Relaxed structures: PbHfO3/PbHf0.25Ti0.75O3 on KTaO3(001)

Each layer is strained to the substrate's lattice, and an alloy is one ordered cell. In a superlattice, the layers' middles were held while the interfaces relaxed.

A superlattice of the two layers (Hf16O72Pb24Ti8), relaxed in r2SCAN:
120
Lattice="5.643 0 0 0 5.643 0 -0.0001 -0.227 49.3704" pbc="T T T"
O 3.905 1.076 0.017
O 4.567 3.895 0.047
O 2.715 2.69 2.05
O 0.116 5.525 2.039
Pb 2.822 0.179 2.076
Pb 5.638 2.998 2.078
O 4.236 1.317 3.913
O 4.232 4.131 3.901
Ti 0.004 0.121 3.975
Ti 2.819 2.942 4.008
O 1.424 1.305 4.089
O 1.405 4.124 4.082
Pb 2.836 0.18 5.939
Pb 5.615 2.969 5.932
O 5.485 5.511 5.903
O 2.982 2.7 5.967
O 1.269 1.61 7.848
O 1.636 4.348 7.836
Hf 0 -0.026 7.959
Ti 2.821 2.796 7.959
O 4.007 1.243 8.082
O 4.374 3.981 8.07
Pb 2.82 -0.046 10.008
Pb 0.01 2.79 10.008
O 2.657 2.81 9.969
O 0.17 5.594 10.016
O 4.261 1.404 11.815
O 4.202 4.222 11.834
Ti 0 -0.039 11.939
Ti 2.821 2.783 11.939
O 1.441 1.344 12.043
O 1.382 4.162 12.062
Pb 2.822 -0.031 13.869
O 5.473 -0.028 13.861
O 2.986 2.756 13.908
Pb 5.633 2.776 13.869
O 1.242 1.576 15.835
O 1.577 4.27 15.833
Hf 0.027 -0.052 15.925
Ti 2.876 2.784 15.893
O 3.966 1.19 15.972
O 4.33 3.965 15.979
O 2.665 2.71 17.937
Pb 3.027 0.044 17.978
O 5.551 -0.031 17.994
Pb 0.249 2.744 17.961
Ti 0.124 -0.079 19.944
O 4.111 1.333 19.894
Ti 2.955 2.791 19.899
O 1.317 4.156 19.931
O 4.141 4.175 19.892
O 1.291 1.357 19.954
O 5.486 -0.055 21.891
Pb 3.002 0.001 21.86
Pb 0.209 2.714 21.852
O 2.732 2.726 21.88
O 1.066 1.676 23.934
Hf 0.014 -0.08 24.011
O 3.893 1.005 24.01
Hf 2.839 2.757 23.999
O 1.719 4.473 23.968
O 4.53 3.859 24.097
O 0.13 0.003 26.115
Pb 2.788 -0.044 26.104
O 2.675 2.638 26.111
Pb 0.067 2.705 26.112
O 3.918 4.453 28.119
Hf 0.004 -0.097 28.231
O 4.564 1.638 28.181
Hf 2.83 2.722 28.23
O 1.734 0.994 28.336
O 1.102 3.82 28.28
Pb 2.876 -0.129 30.345
O 2.99 2.74 30.343
Pb 5.597 2.725 30.338
O 5.477 5.493 30.343
O 1.092 1.598 32.366
O 1.729 4.42 32.366
Hf 0 -0.131 32.458
O 3.913 0.962 32.55
Hf 2.821 2.691 32.458
O 4.551 3.783 32.55
O 0.176 -0.143 34.572
Pb 2.766 -0.143 34.572
Pb 0.055 2.679 34.572
O 2.646 2.679 34.572
O 4.551 1.574 36.594
O 3.913 4.396 36.594
Hf 0 -0.155 36.686
Hf 2.821 2.667 36.686
O 1.729 0.938 36.778
O 1.092 3.759 36.778
Pb 2.877 -0.167 38.8
O 5.467 -0.167 38.8
O 2.997 2.655 38.8
Pb 5.588 2.655 38.8
O 1.09 1.551 40.792
O 1.725 4.37 40.83
Hf 5.642 -0.178 40.901
Hf 2.819 2.643 40.902
O 3.909 0.912 40.982
O 4.544 3.74 41.004
Pb 2.769 -0.161 42.999
O 0.172 -0.135 43.004
Pb 0.052 2.613 43.014
O 2.648 2.569 43.007
O 4.551 1.527 45.037
O 3.921 4.343 44.987
Hf 5.642 -0.198 45.105
Hf 2.824 2.624 45.11
O 1.723 0.899 45.231
O 1.097 3.717 45.176
Pb 2.868 -0.204 47.224
O 3.014 2.632 47.214
Pb 5.595 2.651 47.209
O 5.458 5.36 47.211
O 1.121 1.473 49.201
O 1.714 4.302 49.226
Hf 0.006 -0.21 49.301
Hf 2.82 2.613 49.314
